Relaxed crystal structures

Cs2SnSb2S6 (P-3), relaxed in r2SCAN+rVV10:
{"group": "P-3", "cell": {"a": 6.945, "c": 7.915}, "sites": [["Cs", "2d", "1/3", "2/3", 0.4212], ["Sn", "1a", 0, 0, 0], ["Sb", "2d", "1/3", "2/3", 0.9563], ["S", "6g", 0.116, 0.3271, 0.7937]]}

RhSbS (P213), relaxed in r2SCAN+rVV10:
{"group": "P2_13", "cell": {"a": 6.047}, "sites": [["Rh", "4a", 0.2616, 0.2616, 0.2616], ["Sb", "4a", 0.6292, 0.6292, 0.6292], ["S", "4a", 0.8676, 0.8676, 0.8676]]}
